Relaxed crystal structures

K2Si3S7 (P1), relaxed in r2SCAN:
{"group": "P1", "cell": {"a": 6.101, "b": 6.154, "c": 8.801, "alpha": 76.92, "beta": 84.09, "gamma": 99.96}, "sites": [["K", "1a", 0.98, 0, 0.99], ["K", "1a", 0.3677, 0.4845, 0.313], ["Si", "1a", 0.9758, 0.783, 0.5345], ["Si", "1a", 0.5142, -0.0118, 0.661], ["Si", "1a", 0.5802, 0.4347, 0.8542], ["S", "1a", 0.5359, 0.2187, 0.0708], ["S", "1a", 0.8894, 0.6708, 0.3451], ["S", "1a", 0.3408, 0.9016, 0.4771], ["S", "1a", 0.8621, 0.0851, 0.57], ["S", "1a", 0.3948, 0.2856, 0.6908], ["S", "1a", 0.9301, 0.5478, 0.7644], ["S", "1a", 0.4457, 0.7333, 0.8795]]}

K2Si4S9 (P1), relaxed in r2SCAN:
{"group": "P1", "cell": {"a": 6.267, "b": 6.162, "c": 9.474, "alpha": 97.08, "beta": 93.13, "gamma": 98.48}, "sites": [["K", "1a", 0.99, 0.995, 0.99], ["K", "1a", 0.3425, -0.0466, 0.3207], ["Si", "1a", 0.8664, 0.5056, 0.2506], ["Si", "1a", 0.8841, 0.5847, 0.6185], ["Si", "1a", 0.449, 0.8387, 0.736], ["Si", "1a", 0.5813, 0.4006, 0.9025], ["S", "1a", 0.6191, 0.2721, 0.0942], ["S", "1a", 0.1607, 0.4209, 0.2094], ["S", "1a", 0.8217, 0.827, 0.2642], ["S", "1a", 0.7404, 0.3586, 0.4458], ["S", "1a", 0.2226, 0.6507, 0.5732], ["S", "1a", 0.7561, 0.8926, 0.6482], ["S", "1a", 0.3494, 0.16, 0.7643], ["S", "1a", 0.8932, 0.4548, 0.8195], ["S", "1a", 0.4484, 0.7053, 0.9332]]}
